Relaxed crystal structures

UMgGa (P-62m), relaxed in r2SCAN:
{"group": "P-62m", "cell": {"a": 7.352, "c": 4.435}, "sites": [["U", "3f", 0.4244, 0, 0], ["Ga", "1a", 0, 0, 0], ["Ga", "2d", "1/3", "2/3", 0.5], ["Mg", "3g", 0.7597, 0, 0.5]]}
